Relaxed point defects in AlSiCN (Pmc21)

Each is one defect in a periodic cell, named by the atoms that it adds and removes. Nearby atoms may have rearranged, and its site needn't be the most stable one. Unless it was free, the lattice is the bulk crystal's, which may come from another functional.

N in place of one Si atom (Al16C16N17Si15, charge -5), loosely relaxed in r2SCAN+rVV10:
64
Lattice="-6.1807 5.3918 4.9738 -6.1807 5.3918 -4.9738 -6.1807 -5.3918 4.9738" pbc="T T T"
N -7.749 4.671 -3.171
Si -7.75 6.293 -2.515
Al -6.424 3.585 -2.332
Al -9.581 3.551 -2.137
C -8.278 3.201 -0.796
N -10.847 6.418 -0.776
N -1.56 0.813 -0.665
N -10.931 3.3 -0.695
N -7.717 6.206 -0.664
N -4.691 0.889 -0.61
C -5.878 3.837 -0.468
Al -6.457 1.96 -0.111
Al -3.108 1.84 -0.047
Al -9.53 1.991 -0.033
Si -7.504 4.516 0.006
Al -9.336 7.099 -0.02
Al -12.332 7.166 -0.013
N -10.854 -0.801 1.847
N -7.773 -0.775 1.813
N -4.684 -0.738 1.823
N -13.903 4.611 1.849
N -7.727 4.615 1.828
C -12.368 1.733 1.949
C -9.322 1.74 1.941
C -6.255 1.745 1.875
C -3.098 1.738 1.912
C -12.401 7.11 1.987
C -9.299 7.103 1.985
N -10.833 4.611 2.069
Al -6.211 -1.779 2.419
Al -9.301 -1.757 2.476
Si -10.835 0.888 2.488
Si -7.76 0.922 2.461
Si -4.687 0.956 2.495
Al -15.421 3.612 2.5
Al -6.181 3.617 2.453
Al -12.326 3.658 2.47
Al -9.325 3.669 2.457
Si -10.86 6.247 2.53
Si -7.751 6.287 2.507
Si -13.959 6.308 2.55
C -6.215 -1.77 4.329
N -10.756 0.885 4.324
N -7.734 0.863 4.309
N -17.035 6.067 4.321
N -13.954 6.055 4.298
C -9.133 -1.63 4.44
C -6.222 3.692 4.441
C -15.458 3.63 4.478
C -12.37 3.672 4.491
C -9.271 3.748 4.451
Al -6.141 -3.585 4.911
Al -12.348 1.781 4.949
Si -10.609 -0.777 5.027
Si -7.577 -0.843 4.987
Al -9.246 1.87 4.98
Si -17.02 4.449 5.005
Si -13.933 4.481 4.977
Si -7.742 4.538 5.012
Si -10.832 4.58 4.98
N -10.765 -0.796 6.849
C -12.379 1.664 6.912
C -9.332 1.696 6.919
Si -10.829 0.881 7.506

N in place of one Si atom (Al16C16N17Si15, charge -7), loosely relaxed in r2SCAN+rVV10:
64
Lattice="-6.1807 5.3918 4.9738 -6.1807 5.3918 -4.9738 -6.1807 -5.3918 4.9738" pbc="T T T"
N -7.746 4.603 -3.177
Al -6.197 3.644 -2.537
Si -7.746 6.289 -2.482
N -10.831 6.441 -0.766
N -10.83 0.752 -0.683
N -7.74 0.842 -0.662
C -9.07 3.659 -0.69
N -4.624 0.939 -0.585
C -6.179 3.785 -0.576
N -7.733 6.26 -0.648
C -11.553 3.499 -0.438
Al -6.204 1.862 -0.056
Al -9.342 1.828 -0.034
Al -2.946 1.902 0.015
Si -7.706 4.566 -0.031
Al -9.346 7.178 -0.037
N -10.272 3.51 0.163
N -10.818 -0.81 1.814
N -7.73 -0.717 1.781
N -4.673 -0.742 1.779
N -7.801 4.593 1.776
C -9.288 1.663 1.932
C -6.206 1.755 1.88
C -12.363 1.659 2.001
C -3.087 1.714 1.954
N -13.979 4.614 1.983
C -12.407 7.14 1.973
C -9.3 7.112 1.95
Al -9.501 3.63 2.178
N -10.961 4.677 2.308
Al -3.169 -1.768 2.38
Al -12.444 3.652 2.407
Al -9.156 -1.763 2.534
Si -10.815 0.871 2.482
Si -7.728 0.936 2.506
Si -4.662 0.925 2.509
Al -6.254 3.613 2.473
Si -13.951 6.264 2.487
Si -7.763 6.291 2.493
Si -10.859 6.308 2.561
Al -6.207 -1.798 2.741
N -7.729 1.016 4.225
N -10.843 0.854 4.318
N -7.769 6.068 4.26
C -9.409 -1.636 4.435
C -9.321 3.677 4.421
C -6.202 3.692 4.448
C -15.465 3.712 4.454
C -12.422 3.707 4.459
Si -7.525 -1.578 4.759
Al -6.183 1.716 4.936
Al -9.251 1.78 4.905
Si -7.78 4.456 4.932
Si -10.855 4.574 4.896
Al -6.333 -3.546 4.994
Si -10.842 -0.825 4.983
Al -12.378 1.847 4.96
Si -17.013 4.509 4.965
Si -13.922 4.552 4.979
N -10.882 -0.804 6.819
C -12.385 1.671 6.903
C -9.328 1.684 6.889
Al -9.283 -1.76 7.43
Si -10.861 0.886 7.475

N in place of one Si atom (Al16C16N17Si15, charge -2, atomic moments summing to 0.7 μB), loosely relaxed in r2SCAN+rVV10:
64
Lattice="-6.1807 5.3918 4.9738 -6.1807 5.3918 -4.9738 -6.1807 -5.3918 4.9738" pbc="T T T"
N -7.724 4.609 -3.141
Al -6.196 3.618 -2.52
Si -7.742 6.29 -2.481
N -10.819 6.419 -0.753
N -10.819 0.753 -0.68
N -7.745 0.816 -0.659
N -1.532 0.816 -0.659
N -7.752 6.21 -0.656
N -4.638 0.88 -0.62
C -9.444 3.69 -0.619
C -6.246 3.733 -0.541
N -10.819 3.454 -0.102
Al -12.294 1.805 -0.01
Al -9.344 1.805 -0.01
Al -6.207 1.811 -0.037
Al -3.069 1.812 -0.037
Si -7.862 4.527 0.007
Al -12.307 7.164 -0.032
Al -9.331 7.164 -0.032
N -10.819 -0.799 1.829
N -7.733 -0.784 1.833
N -4.639 -0.752 1.789
N -13.875 4.594 1.831
N -7.764 4.595 1.831
C -6.206 1.717 1.915
C -3.072 1.717 1.915
C -12.364 1.707 1.968
C -9.274 1.707 1.969
C -12.363 7.108 1.964
C -9.275 7.108 1.964
N -10.819 4.593 2.152
Al -6.15 -1.755 2.38
Al -3.127 -1.755 2.38
Al -9.261 -1.774 2.454
Si -10.819 0.89 2.491
Si -7.715 0.898 2.493
Si -4.639 0.934 2.528
Al -12.317 3.633 2.496
Al -9.321 3.632 2.495
Al -6.208 3.606 2.455
Si -10.819 6.244 2.501
Si -13.9 6.281 2.494
Si -7.739 6.281 2.494
N -10.819 0.81 4.319
N -7.706 0.818 4.318
C -9.211 -1.659 4.433
C -6.013 -1.702 4.355
C -15.441 3.71 4.44
C -6.197 3.71 4.44
C -12.384 3.695 4.492
C -9.253 3.695 4.492
Al -12.384 1.78 4.949
Al -9.254 1.78 4.949
Si -10.819 4.559 4.939
Si -10.819 -0.875 4.97
Si -7.596 -0.865 4.981
Si -17 4.491 4.962
Si -13.918 4.53 4.981
Si -7.72 4.53 4.981
N -10.819 -0.818 6.792
C -12.361 1.681 6.92
C -9.278 1.681 6.92
Al -9.25 -1.786 7.428
Si -10.819 0.863 7.459

N in place of one Si atom (Al16C16N17Si15, charge -4, atomic moments summing to 0.6 μB), loosely relaxed in r2SCAN+rVV10:
64
Lattice="-6.1807 5.3918 4.9738 -6.1807 5.3918 -4.9738 -6.1807 -5.3918 4.9738" pbc="T T T"
N -7.736 4.617 -3.149
Al -6.212 3.63 -2.482
Si -7.729 6.287 -2.486
Al -9.355 3.63 -2.381
N -10.828 6.42 -0.755
N -1.528 0.804 -0.655
N -11.228 3.165 -0.731
N -7.686 6.232 -0.658
N -7.755 0.801 -0.647
N -4.637 0.878 -0.615
C -8.904 3.6 -0.572
C -6.066 3.754 -0.523
Al -12.3 1.771 -0.031
Al -6.23 1.84 -0.044
Al -3.057 1.835 -0.036
Al -9.421 1.894 -0.034
Si -7.621 4.543 0.02
Al -12.326 7.141 -0.014
Al -9.309 7.103 -0.019
N -10.814 -0.807 1.839
N -7.728 -0.771 1.814
N -4.641 -0.743 1.812
C -6.215 1.729 1.916
C -3.069 1.725 1.922
N -13.935 4.632 1.872
N -7.684 4.62 1.855
C -12.354 1.709 1.953
C -9.295 1.708 1.957
C -12.381 7.113 1.989
C -9.274 7.097 1.984
N -10.838 4.605 2.053
Al -12.333 3.656 2.441
Al -9.312 3.664 2.375
Al -9.239 -1.767 2.474
Al -6.123 -1.785 2.493
Si -10.815 0.89 2.498
Si -7.736 0.903 2.483
Si -4.647 0.939 2.524
Al -15.438 3.608 2.496
Al -6.181 3.61 2.485
Si -10.831 6.233 2.504
Si -13.935 6.311 2.533
Si -7.721 6.288 2.507
N -10.802 0.846 4.332
N -7.749 0.856 4.326
N -16.987 6.053 4.304
C -6.382 -1.74 4.389
C -9.244 -1.638 4.444
C -9.261 3.728 4.428
C -15.424 3.652 4.472
C -12.367 3.717 4.461
C -6.199 3.681 4.466
Si -10.757 -0.837 4.998
Si -7.715 -0.83 5.016
Al -12.358 1.823 4.954
Al -9.268 1.845 4.958
Si -16.985 4.444 4.983
Si -13.91 4.53 4.983
Si -7.731 4.519 4.99
Si -10.81 4.565 4.962
N -10.798 -0.806 6.821
C -12.365 1.685 6.913
C -9.303 1.715 6.926
Si -10.824 0.884 7.491

N in place of one Si atom (Al16C16N17Si15, charge -6, atomic moments summing to 0.4 μB), loosely relaxed in r2SCAN+rVV10:
64
Lattice="-6.1807 5.3918 4.9738 -6.1807 5.3918 -4.9738 -6.1807 -5.3918 4.9738" pbc="T T T"
N -7.745 4.602 -3.175
Al -6.205 3.632 -2.547
Si -7.745 6.284 -2.489
N -10.82 6.442 -0.778
N -10.848 0.785 -0.674
N -7.739 0.806 -0.694
C -9.107 3.642 -0.682
N -7.733 6.252 -0.652
N -4.629 0.956 -0.571
C -6.187 3.76 -0.583
C -11.603 3.645 -0.312
Al -9.337 1.825 -0.032
Al -6.224 1.847 -0.049
Al -2.995 1.898 -0.008
Si -7.716 4.552 -0.049
Al -9.34 7.184 -0.047
N -10.27 3.612 0.234
N -10.824 -0.813 1.809
N -7.738 -0.751 1.796
N -4.686 -0.768 1.777
N -13.934 4.568 1.832
N -7.791 4.603 1.766
C -9.28 1.656 1.942
C -6.22 1.735 1.892
C -3.082 1.71 1.934
C -12.37 1.659 1.967
C -12.397 7.124 1.955
C -9.302 7.118 1.95
Al -9.482 3.636 2.171
Al -3.162 -1.78 2.363
Al -12.417 3.617 2.435
Al -9.203 -1.758 2.519
Si -10.826 0.873 2.477
Si -7.728 0.898 2.51
Si -4.657 0.908 2.496
Al -6.256 3.606 2.463
N -10.942 4.657 2.462
Si -13.934 6.24 2.451
Si -7.765 6.285 2.49
Si -10.855 6.314 2.573
Al -6.188 -1.766 2.768
N -10.855 0.847 4.315
N -7.714 0.881 4.266
N -7.772 6.113 4.272
C -9.377 -1.623 4.444
C -15.472 3.724 4.424
C -9.289 3.657 4.43
C -6.207 3.696 4.437
C -12.447 3.68 4.459
Si -7.501 -1.354 4.849
Si -10.857 4.554 4.823
Al -6.305 -3.492 4.95
Al -6.17 1.717 4.921
Al -9.245 1.757 4.898
Si -7.775 4.474 4.935
Si -10.851 -0.834 4.973
Al -12.385 1.836 4.982
Si -17.02 4.518 4.955
Si -13.929 4.531 4.982
N -10.881 -0.806 6.809
C -12.385 1.694 6.941
C -9.314 1.656 6.878
Al -9.28 -1.771 7.399
Si -10.855 0.881 7.474

C in place of one Al atom (Al15C17N16Si16, charge +1), loosely relaxed in r2SCAN+rVV10:
64
Lattice="-6.1807 5.3918 4.9738 -6.1807 5.3918 -4.9738 -6.1807 -5.3918 4.9738" pbc="T T T"
N -7.715 4.589 -3.14
Al -6.181 3.598 -2.496
Si -7.735 6.277 -2.545
N -7.751 0.81 -0.653
N -4.611 0.81 -0.654
N -10.861 6.11 -0.657
N -7.703 6.234 -0.718
N -11.043 0.954 -0.555
N -1.314 0.959 -0.552
C -9.246 3.703 -0.54
C -6.18 3.71 -0.524
C -12.358 1.768 0.032
Al -9.296 1.813 -0.011
Al -6.181 1.793 -0.026
Al -3.066 1.812 -0.012
Si -10.806 4.423 0.023
Si -7.713 4.542 -0.005
Al -9.292 7.171 -0.048
C -12.363 1.702 1.653
N -10.828 -0.804 1.835
N -7.709 -0.823 1.834
N -4.654 -0.823 1.833
N -13.917 4.576 1.828
N -10.808 4.576 1.827
N -7.711 4.621 1.838
C -9.252 1.701 1.965
C -6.181 1.692 1.954
C -3.11 1.701 1.965
C -12.362 7.078 1.964
C -9.253 7.077 1.964
Si -10.809 0.885 2.426
Al -12.362 3.607 2.403
Al -6.181 3.608 2.45
Al -9.274 -1.785 2.451
Al -6.181 -1.829 2.471
Al -3.087 -1.784 2.45
Si -7.711 0.857 2.488
Si -4.651 0.857 2.488
Al -9.244 3.626 2.462
Si -13.914 6.263 2.493
Si -10.809 6.262 2.493
Si -7.675 6.308 2.498
N -7.683 0.723 4.316
N -10.841 0.843 4.253
C -9.297 -1.689 4.434
C -12.362 3.696 4.385
C -6.182 3.681 4.435
C -15.493 3.753 4.444
C -9.229 3.755 4.444
C -6.185 -2.026 4.523
Al -12.362 1.808 4.931
Al -9.254 1.781 4.926
Si -7.74 -0.963 4.998
Si -10.829 -0.847 4.968
Al -6.181 1.76 4.956
Si -17.055 4.54 5.002
Si -13.907 4.519 4.97
Si -10.816 4.519 4.97
Si -7.668 4.544 5.001
N -10.832 -0.771 6.811
C -12.363 1.713 6.869
C -9.29 1.686 6.938
Al -9.3 -1.765 7.437
Si -10.867 0.917 7.47

Al in place of one N atom (Al17C16N15Si16, charge +2, atomic moments summing to 1 μB), loosely relaxed in r2SCAN+rVV10:
64
Lattice="-6.1807 5.3918 4.9738 -6.1807 5.3918 -4.9738 -6.1807 -5.3918 4.9738" pbc="T T T"
N -7.733 4.573 -3.163
Al -6.191 3.641 -2.575
Si -7.718 6.235 -2.465
N -10.817 6.19 -0.762
N -10.817 0.777 -0.684
N -7.724 0.776 -0.66
N -1.549 0.776 -0.66
C -9.239 3.629 -0.62
C -6.183 3.645 -0.562
N -7.719 6.154 -0.649
N -4.637 0.901 -0.467
Si -10.817 4.431 -0.325
Al -9.274 7.15 -0.11
Al -9.286 1.746 -0.05
Si -7.738 4.472 -0.014
Al -6.284 1.78 0.105
Al -2.99 1.779 0.105
Al -10.818 5.489 1.709
N -10.817 -0.793 1.791
N -7.721 -0.819 1.811
N -4.637 -0.816 1.804
N -13.877 4.537 1.816
N -7.758 4.537 1.817
C -12.364 1.649 1.939
C -9.27 1.649 1.939
C -12.289 6.951 1.93
C -9.345 6.951 1.93
C -6.213 1.691 2.013
C -3.061 1.691 2.013
Al -9.262 -1.751 2.399
Al -6.194 -1.831 2.372
Al -3.079 -1.831 2.372
Si -4.637 0.876 2.419
Si -7.736 0.843 2.509
Si -10.817 0.855 2.484
Al -12.396 3.499 2.524
Al -9.239 3.499 2.524
Al -6.185 3.597 2.478
Si -13.9 6.212 2.501
Si -7.734 6.212 2.501
Si -10.818 7.274 3.067
N -10.817 0.766 4.304
N -7.735 0.762 4.325
C -6.215 -1.762 4.353
C -9.271 -1.747 4.413
C -15.452 3.679 4.456
C -12.363 3.675 4.472
C -9.271 3.675 4.471
C -6.183 3.679 4.457
Al -6.168 -3.646 4.924
Al -12.356 1.738 4.947
Al -9.279 1.738 4.947
Al -6.18 1.758 4.864
Si -10.817 -0.912 4.97
Si -7.716 -0.921 4.96
Si -16.998 4.506 4.961
Si -13.911 4.496 4.973
Si -10.817 4.52 4.951
Si -7.723 4.497 4.973
N -10.818 -0.843 6.794
C -12.38 1.638 6.911
C -9.254 1.638 6.911
Si -10.817 0.844 7.447
Al -9.269 -1.795 7.451

Al in place of one N atom (Al17C16N15Si16, charge +4), loosely relaxed in r2SCAN+rVV10:
64
Lattice="-6.1807 5.3918 4.9738 -6.1807 5.3918 -4.9738 -6.1807 -5.3918 4.9738" pbc="T T T"
N -7.679 4.646 -3.103
Al -6.152 3.615 -2.494
Si -7.715 6.326 -2.478
Si -10.818 4.643 -0.885
N -10.818 6.336 -0.764
N -7.669 0.782 -0.657
N -1.603 0.781 -0.658
N -7.725 6.218 -0.658
N -10.818 0.798 -0.647
N -4.636 0.812 -0.593
C -9.338 3.701 -0.496
C -6.198 3.718 -0.529
Al -9.201 1.7 -0.189
Al -6.188 1.824 -0.029
Al -3.085 1.824 -0.029
Si -7.732 4.537 0.023
Al -9.27 7.201 -0.019
Al -10.816 3.17 1.031
N -10.817 -0.776 1.844
N -13.899 4.596 1.849
N -7.736 4.595 1.848
N -7.774 -0.748 1.87
C -12.296 1.799 1.908
C -9.338 1.798 1.908
C -6.222 1.758 1.925
C -3.052 1.757 1.926
N -4.636 -0.748 2.025
C -12.348 7.058 1.957
C -9.287 7.058 1.957
Al -6.267 -1.799 2.359
Al -3.006 -1.799 2.354
Si -4.637 1.083 2.406
Al -9.302 -1.777 2.48
Si -10.817 0.858 2.543
Si -7.739 0.933 2.495
Al -6.168 3.648 2.471
Si -13.884 6.258 2.501
Si -7.75 6.258 2.5
Si -10.817 6.305 2.566
Al -12.532 3.636 2.721
Al -9.104 3.636 2.722
N -10.817 0.818 4.344
N -7.729 0.826 4.317
C -9.256 -1.674 4.444
C -6.117 -1.691 4.478
C -15.446 3.716 4.46
C -6.189 3.717 4.459
C -12.367 3.691 4.629
C -9.267 3.691 4.63
Al -6.254 -3.692 4.791
Si -10.817 -0.882 4.987
Si -7.723 -0.854 4.997
Al -12.362 1.749 5.019
Al -9.273 1.749 5.021
Al -6.185 1.809 4.955
Si -16.998 4.511 4.997
Si -13.938 4.534 5.041
Si -10.818 4.545 5.04
Si -7.696 4.535 5.042
N -10.817 -0.787 6.807
C -12.377 1.682 6.996
C -9.258 1.681 6.998
Al -9.286 -1.744 7.445
Si -10.818 0.864 7.484

Al in place of one N atom (Al17C16N15Si16, charge +6), loosely relaxed in r2SCAN+rVV10:
64
Lattice="-6.1807 5.3918 4.9738 -6.1807 5.3918 -4.9738 -6.1807 -5.3918 4.9738" pbc="T T T"
N -7.704 4.64 -3.108
Al -6.181 3.638 -2.498
Si -7.736 6.302 -2.47
N -7.602 0.771 -0.671
N -1.672 0.769 -0.672
N -10.817 6.34 -0.746
N -4.636 0.849 -0.612
N -10.818 0.851 -0.619
Si -10.817 4.677 -0.566
N -7.719 6.222 -0.647
C -6.194 3.714 -0.534
Al -9.13 1.691 -0.352
C -9.338 3.705 -0.438
Al -9.266 7.237 -0.056
Al -6.184 1.839 0.019
Al -3.089 1.839 0.019
Si -7.707 4.545 0.028
Al -10.817 2.749 0.931
N -13.931 4.602 1.839
N -7.704 4.601 1.837
N -10.817 -0.792 1.864
N -7.749 -0.751 1.867
N -4.637 -0.73 1.872
C -12.293 1.744 1.874
C -9.342 1.744 1.874
C -12.35 7.067 1.918
C -9.285 7.067 1.916
C -6.216 1.768 1.965
C -3.057 1.768 1.964
Al -6.198 -1.736 2.377
Al -3.074 -1.735 2.378
Si -4.636 1.018 2.412
Al -9.272 -1.754 2.475
Si -7.719 0.91 2.505
Al -6.127 3.667 2.481
Si -13.857 6.249 2.5
Si -7.779 6.248 2.499
Si -10.817 0.816 2.592
Si -10.818 6.595 2.641
Al -12.723 3.487 2.698
Al -8.912 3.487 2.697
N -7.735 0.83 4.328
C -9.258 -1.678 4.438
N -10.817 0.823 4.377
C -6.115 -1.687 4.539
C -15.447 3.76 4.463
C -6.187 3.759 4.462
Al -6.326 -3.703 4.623
C -12.363 3.682 4.552
C -9.271 3.682 4.55
Al -6.188 1.845 4.919
Si -10.816 -0.883 4.989
Si -7.747 -0.846 5.004
Si -16.998 4.539 5.022
Si -13.918 4.539 5.033
Si -10.817 4.547 4.982
Si -7.717 4.538 5.033
Al -12.361 1.757 5.054
Al -9.275 1.758 5.054
N -10.818 -0.756 6.805
C -12.392 1.715 7.058
C -9.244 1.717 7.058
Al -9.327 -1.725 7.456
Si -10.817 0.884 7.489

Al in place of one N atom (Al17C16N15Si16, charge -2), loosely relaxed in r2SCAN+rVV10:
64
Lattice="-6.1807 5.3918 4.9738 -6.1807 5.3918 -4.9738 -6.1807 -5.3918 4.9738" pbc="T T T"
N -7.729 4.614 -3.152
Al -6.207 3.671 -2.498
Si -7.757 6.247 -2.472
N -10.817 6.242 -0.788
N -7.718 0.793 -0.665
N -1.555 0.793 -0.665
C -9.212 3.664 -0.722
N -10.817 0.811 -0.64
N -7.753 6.192 -0.645
N -4.637 0.904 -0.545
C -6.175 3.726 -0.532
Si -10.816 4.494 -0.256
Al -9.264 1.816 -0.04
Al -6.207 1.819 -0.017
Al -3.067 1.819 -0.017
Si -7.751 4.493 -0.012
Al -12.333 7.171 -0.012
Al -9.302 7.172 -0.012
N -10.817 -0.785 1.833
N -7.725 -0.78 1.822
N -4.637 -0.785 1.761
N -14.002 4.579 1.817
N -7.633 4.579 1.817
C -12.415 1.615 1.948
C -9.22 1.615 1.947
C -6.201 1.719 1.938
C -3.073 1.719 1.939
Al -10.818 4.436 1.909
C -12.422 7.209 1.963
C -9.213 7.209 1.964
Al -6.2 -1.822 2.302
Al -3.073 -1.821 2.3
Si -4.637 0.9 2.403
Al -9.247 -1.721 2.476
Si -10.817 0.91 2.486
Si -7.698 0.855 2.502
Al -6.142 3.614 2.459
Si -13.897 6.26 2.486
Si -7.738 6.26 2.486
Al -12.643 3.455 2.632
Al -8.992 3.454 2.632
Si -10.817 6.463 2.582
C -6.241 -1.727 4.253
N -10.817 0.816 4.309
N -7.701 0.799 4.329
C -9.278 -1.666 4.442
C -15.471 3.703 4.433
C -6.164 3.703 4.433
C -12.427 3.641 4.591
C -9.207 3.64 4.592
Al -6.19 -3.575 4.935
Si -10.817 4.526 4.865
Si -10.817 -0.87 4.98
Si -7.703 -0.899 4.962
Al -12.381 1.734 4.983
Al -9.254 1.734 4.983
Si -16.998 4.523 4.99
Si -13.94 4.517 5.009
Si -7.694 4.517 5.009
N -10.818 -0.819 6.798
C -12.346 1.628 6.926
C -9.288 1.628 6.926
Al -9.312 -1.777 7.433
Si -10.817 0.852 7.476

Al in place of one N atom (Al17C16N15Si16, charge -4), loosely relaxed in r2SCAN+rVV10:
64
Lattice="-6.1807 5.3918 4.9738 -6.1807 5.3918 -4.9738 -6.1807 -5.3918 4.9738" pbc="T T T"
N -7.728 4.631 -3.153
Al -6.211 3.605 -2.541
Si -7.749 6.274 -2.475
N -10.837 6.26 -0.756
N -1.542 0.797 -0.652
N -7.745 6.187 -0.657
N -10.823 0.804 -0.632
N -4.554 0.827 -0.552
C -9.208 3.714 -0.647
C -6.118 3.726 -0.564
N -7.753 0.992 -0.534
Al -6.11 1.819 -0.057
Si -10.827 4.462 -0.073
Al -3.038 1.836 -0.022
Al -9.333 1.886 0.013
Si -7.705 4.487 -0.011
Al -9.329 7.143 0.024
Al -12.352 5.338 1.574
N -7.765 -0.741 1.708
N -10.837 -0.791 1.834
N -4.574 -0.742 1.802
N -7.689 4.525 1.788
C -12.809 7.262 1.756
C -9.314 1.744 1.928
C -6.16 1.729 1.893
C -3.057 1.748 1.947
C -12.397 1.647 1.971
C -9.23 7.139 1.976
Al -6.19 -1.839 2.107
Si -7.744 0.916 2.336
Al -9.232 -1.753 2.4
Al -3.088 -1.789 2.377
Si -4.622 0.915 2.441
Al -6.168 3.609 2.415
Si -10.815 0.891 2.482
Al -9.423 3.677 2.496
Si -7.768 6.2 2.483
Al -15.416 3.609 2.552
Si -10.413 5.81 2.586
N -13.859 4.624 2.722
Si -14.115 6.417 2.663
Al -12.122 3.407 2.8
C -6.1 -1.797 4.052
N -7.741 0.87 4.088
N -10.786 0.804 4.309
C -9.191 -1.653 4.404
C -6.168 3.761 4.377
C -9.203 3.629 4.541
C -15.526 3.652 4.514
Si -7.519 -0.832 4.72
Al -6.265 1.859 4.81
C -12.323 3.603 4.764
Si -13.927 4.549 4.754
Al -6.185 -3.544 4.93
Si -10.738 -0.879 4.962
Al -12.365 1.675 5.001
Al -9.194 1.745 4.976
Si -17.01 4.515 4.996
Si -10.743 4.513 4.983
Si -7.708 4.507 4.992
N -10.763 -0.849 6.794
C -12.41 1.535 6.905
C -9.446 1.664 6.944
Si -10.903 0.817 7.494

Al in place of one N atom (Al17C16N15Si16, charge +3, atomic moments summing to 0.5 μB), loosely relaxed in r2SCAN+rVV10:
64
Lattice="-6.1807 5.3918 4.9738 -6.1807 5.3918 -4.9738 -6.1807 -5.3918 4.9738" pbc="T T T"
N -7.696 4.639 -3.107
Al -6.166 3.627 -2.484
Si -7.715 6.325 -2.481
Si -10.816 4.635 -0.873
N -10.818 6.332 -0.752
N -7.65 0.778 -0.664
N -1.623 0.779 -0.663
N -7.734 6.217 -0.654
N -10.818 0.803 -0.646
N -4.637 0.852 -0.535
C -9.332 3.683 -0.508
C -6.2 3.733 -0.515
Al -9.177 1.678 -0.185
Al -6.181 1.837 -0.018
Al -3.093 1.836 -0.018
Si -7.742 4.539 0.032
Al -9.271 7.212 -0.004
Al -10.814 3.081 0.998
N -10.818 -0.788 1.847
N -7.757 -0.759 1.867
C -12.315 1.76 1.902
C -9.316 1.753 1.9
C -6.224 1.763 1.937
C -3.05 1.765 1.938
N -13.858 4.596 1.853
N -7.777 4.595 1.854
N -4.636 -0.748 2.034
C -12.361 7.116 1.966
C -9.284 7.106 1.967
Al -6.261 -1.813 2.356
Al -3.011 -1.812 2.355
Si -4.636 1.089 2.412
Al -9.29 -1.77 2.488
Si -10.817 0.846 2.534
Si -7.737 0.927 2.492
Al -6.195 3.652 2.471
Si -13.864 6.267 2.492
Si -7.775 6.265 2.493
Si -10.826 6.284 2.569
Al -12.401 3.674 2.683
Al -9.225 3.659 2.684
N -10.817 0.82 4.339
N -7.72 0.825 4.319
C -9.253 -1.659 4.458
C -6.119 -1.708 4.466
C -15.444 3.727 4.456
C -6.19 3.728 4.454
C -12.353 3.693 4.616
C -9.28 3.693 4.616
Al -6.276 -3.712 4.79
Si -10.817 -0.875 4.997
Si -7.711 -0.853 5.005
Al -12.363 1.753 5.007
Al -9.271 1.752 5.008
Al -6.185 1.822 4.969
Si -16.998 4.51 5.001
Si -13.924 4.528 5.033
Si -7.709 4.53 5.033
Si -10.817 4.57 5.042
N -10.817 -0.796 6.817
C -12.379 1.666 6.988
C -9.259 1.666 6.989
Al -9.257 -1.739 7.446
Si -10.819 0.857 7.479

Al in place of one N atom (Al17C16N15Si16, charge +1, atomic moments summing to 0.5 μB), loosely relaxed in r2SCAN+rVV10:
64
Lattice="-6.1807 5.3918 4.9738 -6.1807 5.3918 -4.9738 -6.1807 -5.3918 4.9738" pbc="T T T"
N -7.715 4.574 -3.157
Al -6.177 3.632 -2.546
Si -7.717 6.238 -2.469
N -10.817 6.241 -0.848
N -10.817 0.78 -0.678
N -7.726 0.776 -0.663
N -1.547 0.777 -0.662
N -7.729 6.162 -0.65
C -9.244 3.638 -0.648
N -4.637 0.912 -0.456
C -6.194 3.668 -0.544
Si -10.817 4.501 -0.299
Al -9.288 1.768 -0.052
Al -9.298 7.141 -0.111
Si -7.761 4.475 -0.013
Al -6.285 1.794 0.085
Al -2.989 1.794 0.085
N -10.817 -0.793 1.79
N -7.739 -0.818 1.817
N -4.637 -0.811 1.788
N -13.856 4.532 1.826
N -7.779 4.532 1.827
Al -10.816 5.388 1.752
C -12.361 1.653 1.942
C -9.274 1.654 1.943
C -12.293 6.942 1.92
C -9.342 6.943 1.919
C -6.228 1.694 1.983
C -3.046 1.694 1.983
Al -9.277 -1.76 2.429
Al -6.194 -1.83 2.364
Al -3.079 -1.83 2.364
Si -4.637 0.89 2.378
Si -7.738 0.845 2.505
Si -10.817 0.855 2.481
Al -6.199 3.592 2.47
Si -13.9 6.206 2.498
Si -7.735 6.206 2.498
Al -12.367 3.495 2.566
Al -9.268 3.495 2.567
Si -10.818 7.223 3.032
C -6.209 -1.753 4.326
N -10.817 0.768 4.305
N -7.725 0.769 4.324
C -9.26 -1.724 4.431
C -15.453 3.677 4.448
C -6.181 3.677 4.449
C -12.377 3.664 4.509
C -9.257 3.664 4.51
Al -6.166 -3.624 4.922
Al -6.156 1.748 4.864
Si -10.817 4.518 4.943
Si -10.817 -0.91 4.978
Si -7.693 -0.918 4.961
Al -12.364 1.73 4.955
Al -9.271 1.73 4.955
Si -16.998 4.504 4.959
Si -13.921 4.494 4.984
Si -7.714 4.494 4.984
N -10.818 -0.849 6.801
C -12.377 1.624 6.911
C -9.257 1.624 6.911
Al -9.256 -1.8 7.443
Si -10.817 0.838 7.452
